Relaxed surfaces of MnGeTi4O12 (Cmmm)

Miller indices refer to the conventional cell with roughly a = 6.4 Å, b = 6.4 Å, c = 8.8 Å. A slab's termination, or an adsorbate's site, needn't be the most stable one. Unless it was free, the lattice is the bulk crystal's, which may come from another functional.

A (100) slab with H added as an adsorbate (6 Ge, 1 H, 6 Mn, 72 O and 24 Ti atoms, net moment 1 μB), relaxed in r2SCAN+U with the first 36 atoms held:
109
Lattice="8.8238 0 0 0 12.8299 0 0 0 23.6789" pbc="T T F"
O 3.015 3.214 6.091
O 5.789 3.206 6.148
O 8.818 3.207 6.122
O 3.028 9.621 6.148
O 5.801 9.614 6.092
O 8.823 9.621 6.122
Ti 7.273 3.207 7.128
Ti 1.544 9.621 7.128
Mn 8.82 -0.001 7.22
O 1.516 1.227 7.151
O 4.384 1.239 7.201
O 7.328 1.194 7.157
O 1.514 5.184 7.159
O 4.386 5.174 7.205
O 7.328 5.22 7.16
Mn 8.82 6.414 7.222
O 1.488 7.608 7.159
O 7.302 7.643 7.157
O 4.431 7.653 7.203
O 1.489 11.634 7.159
O 4.433 11.588 7.202
O 7.301 11.601 7.152
Ti 1.325 3.204 7.328
Ti 7.492 9.623 7.327
Ge 4.426 3.206 7.381
Ge 4.391 9.621 7.382
Ti 5.892 0.013 7.518
Ti 2.926 6.426 7.519
Ti 5.891 6.402 7.519
Ti 2.926 12.815 7.518
O 3.014 3.205 8.611
O 5.823 3.205 8.631
O 2.993 9.621 8.631
O 5.803 9.621 8.612
O 0.005 3.204 8.673
O 8.81 9.622 8.673
O 0 0.009 9.332
O 2.988 -0.001 9.344
O 5.829 0.016 9.342
O -0.001 6.412 9.331
O 2.988 6.421 9.347
O 5.829 6.404 9.345
Ti 1.372 0.004 10.59
Ge 4.409 0.001 10.591
O 4.412 1.884 10.6
O 1.454 1.96 10.61
O 7.38 1.961 10.613
Mn 0.006 3.209 10.649
Ti 2.947 3.205 10.563
Ti 5.913 3.214 10.57
O 1.454 4.456 10.599
O 4.413 4.533 10.59
O 7.38 4.456 10.602
Ti 1.373 6.406 10.588
Ge 4.409 6.415 10.595
Ti 7.445 6.428 10.582
O 4.408 8.293 10.594
O 1.43 8.373 10.592
O 7.367 8.375 10.588
Ti 2.9 9.62 10.593
Ti 5.861 9.628 10.589
Mn 8.809 9.625 10.588
O 1.431 10.872 10.584
O 7.366 10.871 10.58
O 4.409 10.95 10.582
Ti 7.447 12.827 10.583
O 2.988 6.415 11.84
O 5.836 6.405 11.835
O 8.817 6.416 11.839
O 2.991 12.818 11.835
O 5.834 12.828 11.83
O 8.817 12.817 11.838
O 0.005 3.22 12.543
O 3.001 9.632 12.548
O 8.816 9.635 12.503
O 3.018 3.222 12.565
O 5.818 3.223 12.572
O 5.81 9.631 12.567
Ti 5.896 0.01 13.655
Ti 2.929 6.418 13.667
Ti 5.897 6.406 13.66
Ti 2.93 12.828 13.662
Ge 4.396 9.625 13.799
Mn 0.002 0 13.943
Ti 1.573 3.207 13.921
Ge 4.414 3.21 13.874
Ti 7.258 3.206 13.935
Mn 0.001 6.435 13.929
Ti 7.502 9.631 13.851
O 1.493 1.217 13.988
O 4.417 1.233 13.957
O 7.344 1.213 13.999
O 1.487 5.212 14.049
O 4.416 5.193 13.971
O 1.503 7.623 14
O 4.438 7.659 13.971
O 7.307 7.654 14.015
O 1.502 11.637 14.027
O 4.439 11.59 13.978
O 7.309 11.606 14.043
O 7.35 5.216 14.058
Ti 1.556 9.628 14.055
O 2.99 3.213 15.023
O 5.843 3.212 15.027
O 3.037 9.622 15.036
O 0.008 9.619 15.058
O 5.807 9.612 15.089
O 0.009 3.165 15.19
H 0.02 3.747 15.956

A (100) slab with H added as an adsorbate (6 Ge, 1 H, 6 Mn, 72 O and 24 Ti atoms, net moment 1 μB), relaxed in r2SCAN+U with the first 36 atoms held:
109
Lattice="8.8238 0 0 0 12.8299 0 0 0 23.6789" pbc="T T F"
O 3.015 3.214 6.091
O 5.789 3.206 6.148
O 8.818 3.207 6.122
O 3.028 9.621 6.148
O 5.801 9.614 6.092
O 8.823 9.621 6.122
Ti 7.273 3.207 7.128
Ti 1.544 9.621 7.128
Mn 8.82 -0.001 7.22
O 1.516 1.227 7.151
O 4.384 1.239 7.201
O 7.328 1.194 7.157
O 1.514 5.184 7.159
O 4.386 5.174 7.205
O 7.328 5.22 7.16
Mn 8.82 6.414 7.222
O 1.488 7.608 7.159
O 7.302 7.643 7.157
O 4.431 7.653 7.203
O 1.489 11.634 7.159
O 4.433 11.588 7.202
O 7.301 11.601 7.152
Ti 1.325 3.204 7.328
Ti 7.492 9.623 7.327
Ge 4.426 3.206 7.381
Ge 4.391 9.621 7.382
Ti 5.892 0.013 7.518
Ti 2.926 6.426 7.519
Ti 5.891 6.402 7.519
Ti 2.926 12.815 7.518
O 3.014 3.205 8.611
O 5.823 3.205 8.631
O 2.993 9.621 8.631
O 5.803 9.621 8.612
O 0.005 3.204 8.673
O 8.81 9.622 8.673
O 5.827 0.015 9.343
O 8.816 0.008 9.329
O 2.987 6.423 9.342
O 5.829 6.405 9.345
O 8.814 6.415 9.331
O 2.987 12.827 9.341
Ti 1.368 0.002 10.581
Ge 4.406 0 10.589
O 4.407 1.884 10.601
O 1.449 1.964 10.597
O 7.386 1.962 10.602
Mn 0.009 3.211 10.591
Ti 2.954 3.207 10.587
Ti 5.916 3.211 10.6
O 1.452 4.454 10.588
O 4.404 4.533 10.594
O 7.386 4.458 10.592
Ti 1.368 6.415 10.58
Ge 4.408 6.417 10.588
Ti 7.443 6.425 10.596
O 4.406 8.296 10.591
O 1.434 8.376 10.594
O 7.372 8.375 10.588
Ti 2.92 9.623 10.597
Ti 5.88 9.626 10.587
Mn 8.816 9.625 10.59
O 1.434 10.871 10.585
O 7.373 10.873 10.577
O 4.405 10.95 10.582
Ti 7.444 12.826 10.59
O 0 6.418 11.841
O 2.981 6.413 11.822
O 5.825 6.414 11.834
O 2.98 12.826 11.823
O 5.827 12.821 11.829
O 8.821 12.821 11.837
O 8.822 3.225 12.519
O 5.807 9.634 12.545
O 8.814 9.632 12.506
O 2.996 3.206 12.607
O 5.813 3.222 12.563
O 2.995 9.632 12.564
Ti 2.91 0.02 13.647
Ti 2.916 6.416 13.644
Ti 5.881 6.425 13.663
Ti 5.88 12.824 13.658
Ge 4.41 3.201 13.817
Ge 4.409 9.632 13.798
Mn 8.805 0.001 13.947
O 4.397 1.23 13.943
Ti 1.312 3.22 13.855
Ti 1.306 9.635 13.859
O 1.47 1.219 13.983
O 7.303 1.207 14.007
O 1.479 5.215 14.027
O 4.387 5.203 13.984
O 7.309 5.224 14.02
Mn 8.809 6.434 13.953
O 7.309 7.626 14.01
O 1.501 7.655 14.028
O 4.37 7.672 13.962
Ti 7.252 9.63 14.049
O 1.501 11.611 14.04
O 4.367 11.59 13.975
O 7.312 11.632 14.015
Ti 7.255 3.215 14.065
O 5.771 9.627 15.033
O 3.008 3.165 15.08
O 5.764 3.216 15.057
O 8.808 3.211 15.071
O 2.998 9.618 15.087
O 8.798 9.627 15.061
H 3.188 3.601 15.915

A (100) slab with H added as an adsorbate (6 Ge, 1 H, 6 Mn, 72 O and 24 Ti atoms, net moment 3 μB), relaxed in r2SCAN+U with the first 36 atoms held:
109
Lattice="8.8238 0 0 0 12.8299 0 0 0 23.6789" pbc="T T F"
O 3.015 3.214 6.091
O 5.789 3.206 6.148
O 8.818 3.207 6.122
O 3.028 9.621 6.148
O 5.801 9.614 6.092
O 8.823 9.621 6.122
Ti 7.273 3.207 7.128
Ti 1.544 9.621 7.128
Mn 8.82 -0.001 7.22
O 1.516 1.227 7.151
O 4.384 1.239 7.201
O 7.328 1.194 7.157
O 1.514 5.184 7.159
O 4.386 5.174 7.205
O 7.328 5.22 7.16
Mn 8.82 6.414 7.222
O 1.488 7.608 7.159
O 7.302 7.643 7.157
O 4.431 7.653 7.203
O 1.489 11.634 7.159
O 4.433 11.588 7.202
O 7.301 11.601 7.152
Ti 1.325 3.204 7.328
Ti 7.492 9.623 7.327
Ge 4.426 3.206 7.381
Ge 4.391 9.621 7.382
Ti 5.892 0.013 7.518
Ti 2.926 6.426 7.519
Ti 5.891 6.402 7.519
Ti 2.926 12.815 7.518
O 3.014 3.205 8.611
O 5.823 3.205 8.631
O 2.993 9.621 8.631
O 5.803 9.621 8.612
O 0.005 3.204 8.673
O 8.81 9.622 8.673
O 5.829 0.005 9.344
O 2.988 6.429 9.342
O 5.828 6.412 9.344
O 8.816 6.421 9.329
O 2.988 12.819 9.341
O 8.815 12.827 9.331
Ti 1.368 0.007 10.579
Ge 4.408 0.001 10.587
Ti 7.444 0.002 10.595
O 4.409 1.88 10.589
O 1.447 1.959 10.585
O 7.385 1.959 10.592
Mn 0.007 3.208 10.589
Ti 2.951 3.207 10.592
Ti 5.911 3.21 10.591
O 1.447 4.456 10.579
O 4.409 4.534 10.584
O 7.386 4.457 10.585
Ti 1.369 6.407 10.581
Ge 4.407 6.414 10.589
Ti 7.443 6.417 10.591
O 4.404 8.298 10.6
O 1.436 8.378 10.602
O 7.373 8.376 10.594
Ti 2.923 9.621 10.592
Ti 5.885 9.625 10.595
Mn 8.818 9.625 10.592
O 1.439 10.868 10.598
O 4.402 10.947 10.595
O 7.373 10.872 10.588
O 0 0.004 11.841
O 5.825 0 11.833
O 2.98 6.412 11.823
O 5.827 6.406 11.83
O 8.821 6.407 11.837
O 2.981 12.828 11.822
O 0.001 3.214 12.504
O 5.812 3.214 12.547
O 8.814 9.636 12.522
O 3.001 3.213 12.563
O 2.992 9.622 12.606
O 5.81 9.633 12.561
Ti 2.914 0 13.643
Ti 2.911 6.435 13.648
Ti 5.88 0.008 13.662
Ti 5.88 6.407 13.659
Ge 4.412 3.214 13.797
Ge 4.407 9.618 13.815
Ti 1.311 3.218 13.858
Mn 8.805 6.413 13.946
O 4.394 7.645 13.943
Ti 1.309 9.631 13.857
Mn 8.808 0.017 13.952
O 1.501 1.237 14.03
O 7.309 1.209 14.008
O 4.37 1.252 13.966
O 1.502 5.194 14.04
O 4.368 5.173 13.974
O 7.312 5.214 14.012
O 1.468 7.633 13.982
O 7.303 7.62 14.01
O 1.477 11.627 14.023
O 4.384 11.612 13.979
O 7.307 11.636 14.02
Ti 7.254 3.213 14.051
Ti 7.253 9.627 14.062
O 5.773 3.211 15.034
O 3.001 3.205 15.087
O 8.801 3.21 15.06
O 3.003 9.58 15.083
O 5.761 9.63 15.054
O 8.805 9.627 15.072
H 3.18 10.048 15.902

A (100) slab (6 Ge, 6 Mn, 72 O and 24 Ti atoms, net moment 2 μB), relaxed in r2SCAN+U with the first 36 atoms held:
108
Lattice="8.8238 0 0 0 12.8299 0 0 0 23.6789" pbc="T T F"
O 3.015 3.214 6.091
O 5.789 3.206 6.148
O 8.818 3.207 6.122
O 3.028 9.621 6.148
O 5.801 9.614 6.092
O 8.823 9.621 6.122
Ti 7.273 3.207 7.128
Ti 1.544 9.621 7.128
Mn 8.82 -0.001 7.22
O 1.516 1.227 7.151
O 4.384 1.239 7.201
O 7.328 1.194 7.157
O 1.514 5.184 7.159
O 4.386 5.174 7.205
O 7.328 5.22 7.16
Mn 8.82 6.414 7.222
O 1.488 7.608 7.159
O 7.302 7.643 7.157
O 4.431 7.653 7.203
O 1.489 11.634 7.159
O 4.433 11.588 7.202
O 7.301 11.601 7.152
Ti 1.325 3.204 7.328
Ti 7.492 9.623 7.327
Ge 4.426 3.206 7.381
Ge 4.391 9.621 7.382
Ti 5.892 0.013 7.518
Ti 2.926 6.426 7.519
Ti 5.891 6.402 7.519
Ti 2.926 12.815 7.518
O 3.014 3.205 8.611
O 5.823 3.205 8.631
O 2.993 9.621 8.631
O 5.803 9.621 8.612
O 0.005 3.204 8.673
O 8.81 9.622 8.673
O 5.83 0.009 9.344
O 8.82 0 9.335
O 2.987 6.424 9.345
O 5.83 6.406 9.345
O 8.82 6.415 9.334
O 2.987 12.821 9.344
Ti 1.371 0.006 10.59
Ge 4.409 -0.001 10.59
O 4.41 1.879 10.591
O 1.451 1.958 10.591
O 7.389 1.959 10.591
Mn 0.01 3.207 10.59
Ti 2.958 3.206 10.59
Ti 5.919 3.208 10.59
O 1.451 4.455 10.588
O 4.41 4.534 10.589
O 7.389 4.455 10.588
Ti 1.371 6.405 10.59
Ge 4.408 6.414 10.59
Ti 7.446 6.424 10.59
O 4.406 8.294 10.591
O 1.428 8.373 10.591
O 7.366 8.374 10.591
Ti 2.897 9.62 10.591
Ti 5.859 9.623 10.591
Mn 8.807 9.622 10.59
O 1.428 10.87 10.589
O 4.407 10.949 10.589
O 7.366 10.87 10.589
Ti 7.446 12.823 10.59
O 5.83 0.008 11.835
O 8.82 -0.001 11.846
O 2.986 6.422 11.835
O 5.83 6.404 11.835
O 8.82 6.413 11.846
O 2.987 12.818 11.835
O 0.005 3.21 12.507
O 5.823 3.209 12.55
O 2.994 9.625 12.549
O 8.812 9.626 12.508
O 3.013 3.209 12.568
O 5.803 9.624 12.568
Ti 5.892 0.014 13.661
Ti 2.923 6.425 13.661
Ti 5.89 6.403 13.661
Ti 2.928 12.814 13.662
Ge 4.425 3.207 13.798
Ge 4.39 9.621 13.799
Ti 1.325 3.208 13.853
Ti 7.492 9.627 13.853
Mn 8.822 0.004 13.96
O 1.517 1.23 14.023
O 4.386 1.24 13.974
O 7.328 1.196 14.021
O 1.514 5.188 14.028
O 4.384 5.175 13.979
O 7.327 5.222 14.023
Mn 8.818 6.419 13.959
O 1.488 7.611 14.019
O 7.3 7.646 14.021
O 4.43 7.655 13.975
O 1.489 11.637 14.025
O 4.433 11.59 13.979
O 7.302 11.603 14.029
Ti 7.272 3.21 14.052
Ti 1.544 9.623 14.052
O 5.788 3.207 15.032
O 3.027 9.623 15.032
O 3.015 3.201 15.088
O 8.818 3.208 15.058
O 5.801 9.615 15.087
O 8.822 9.621 15.059
